Relaxed surfaces of HfTi (Pm-3m)

Miller indices refer to the conventional cell with roughly a = 3.4 Å. A slab's termination, or an adsorbate's site, needn't be the most stable one. Unless it was free, the lattice is the bulk crystal's, which may come from another functional.

A (100) slab (8 Hf and 8 Ti atoms), relaxed in PBEsol with the first 8 atoms held:
16
Lattice="4.7612 0 0 0 4.7612 0 0 0 26.7833" pbc="T T F"
Ti 2.381 0 10.867
Ti 0 2.381 10.867
Hf 0 0 12.55
Hf 2.381 2.381 12.55
Ti 2.381 0 14.233
Ti 0 2.381 14.233
Hf 0 0 15.917
Hf 2.381 2.381 15.917
Ti 2.381 0 7.65
Ti 0 2.381 7.65
Hf 0 0 9.225
Hf 2.381 2.381 9.225
Ti 2.381 0 17.6
Ti 0 2.381 17.6
Hf 0 0 19.165
Hf 2.381 2.381 19.165

A (110) slab (10 Hf and 10 Ti atoms), relaxed in PBEsol with the first 4 atoms held:
20
Lattice="4.7612 0 0 0 6.7333 0 0 0 24.5224" pbc="T T F"
Hf 0 0 12.261
Ti 2.381 1.683 12.261
Hf 0 3.367 12.261
Ti 2.381 5.05 12.261
Hf 0 0 7.526
Hf 0 3.367 7.526
Ti 2.381 1.683 7.726
Ti 2.381 5.05 7.726
Ti 0 1.683 9.75
Ti 0 5.05 9.75
Hf 2.381 0 9.912
Hf 2.381 3.367 9.912
Hf 2.381 0 14.611
Hf 2.381 3.367 14.611
Ti 0 1.683 14.772
Ti 0 5.05 14.772
Ti 2.381 1.683 16.796
Ti 2.381 5.05 16.796
Hf 0 0 16.997
Hf 0 3.367 16.997

A (210) slab (28 Hf and 28 Ti atoms), relaxed in PBEsol with the first 20 atoms held:
56
Lattice="6.7333 0 0 0 15.0562 0 0 0 25.5393" pbc="T T F"
Hf 0 1.506 11.264
Hf 3.367 1.506 11.264
Hf 0 9.034 11.264
Hf 3.367 9.034 11.264
Ti 1.683 6.775 12.017
Ti 5.05 6.775 12.017
Ti 1.683 14.303 12.017
Ti 5.05 14.303 12.017
Hf 0 4.517 12.77
Hf 3.367 4.517 12.77
Hf 0 12.045 12.77
Hf 3.367 12.045 12.77
Ti 1.683 2.258 13.522
Ti 5.05 2.258 13.522
Ti 1.683 9.787 13.522
Ti 5.05 9.787 13.522
Hf 0 0 14.275
Hf 3.367 0 14.275
Hf 0 7.528 14.275
Hf 3.367 7.528 14.275
Ti 1.683 13.189 7.681
Ti 5.05 13.189 7.681
Hf 0 10.927 8.181
Hf 3.367 10.927 8.181
Hf 0 3.011 8.611
Hf 3.367 3.011 8.611
Ti 1.683 0.665 9.138
Ti 5.05 0.665 9.138
Ti 1.683 8.666 9.088
Ti 5.05 8.666 9.088
Hf 0 6.231 9.78
Hf 3.367 6.231 9.78
Hf 0 13.456 9.856
Hf 3.367 13.456 9.856
Ti 1.683 11.149 10.384
Ti 5.05 11.149 10.384
Ti 1.683 3.984 10.586
Ti 5.05 3.984 10.586
Ti 1.683 5.05 14.953
Ti 5.05 5.05 14.953
Ti 1.683 12.941 15.156
Ti 5.05 12.941 15.156
Hf 0 10.634 15.684
Hf 3.367 10.634 15.684
Hf 0 2.803 15.76
Hf 3.367 2.803 15.76
Ti 1.683 8.369 16.401
Ti 5.05 8.369 16.401
Ti 1.683 0.368 16.451
Ti 5.05 0.368 16.451
Hf 0 6.022 16.928
Hf 3.367 6.022 16.928
Hf 0 13.163 17.358
Hf 3.367 13.163 17.358
Ti 1.683 10.901 17.858
Ti 5.05 10.901 17.858

A (310) slab (20 Hf and 20 Ti atoms), relaxed in PBEsol with the first 12 atoms held:
40
Lattice="6.7333 0 0 0 10.6463 0 0 0 25.6463" pbc="T T F"
Ti 1.683 0 11.759
Ti 5.05 0 11.759
Hf 0 5.323 11.759
Hf 3.367 5.323 11.759
Ti 1.683 3.194 12.823
Ti 5.05 3.194 12.823
Hf 0 8.517 12.823
Hf 3.367 8.517 12.823
Hf 0 1.065 13.888
Hf 3.367 1.065 13.888
Ti 1.683 6.388 13.888
Ti 5.05 6.388 13.888
Ti 1.683 8.358 7.937
Ti 5.05 8.358 7.937
Ti 1.683 1.084 8.728
Ti 5.05 1.084 8.728
Hf 0 6.224 8.837
Hf 3.367 6.224 8.837
Hf 0 9.646 9.709
Hf 3.367 9.646 9.709
Ti 1.683 4.046 9.831
Ti 5.05 4.046 9.831
Ti 1.683 7.506 10.615
Ti 5.05 7.506 10.615
Hf 0 2.012 10.786
Hf 3.367 2.012 10.786
Hf 0 4.139 14.909
Hf 3.367 4.139 14.909
Ti 1.683 9.797 15.075
Ti 5.05 9.797 15.075
Hf 0 7.615 15.846
Hf 3.367 7.615 15.846
Ti 1.683 1.883 16.007
Ti 5.05 1.883 16.007
Ti 1.683 5.379 16.698
Ti 5.05 5.379 16.698
Hf 0 10.611 17.177
Hf 3.367 10.611 17.177
Hf 0 3.228 17.772
Hf 3.367 3.228 17.772
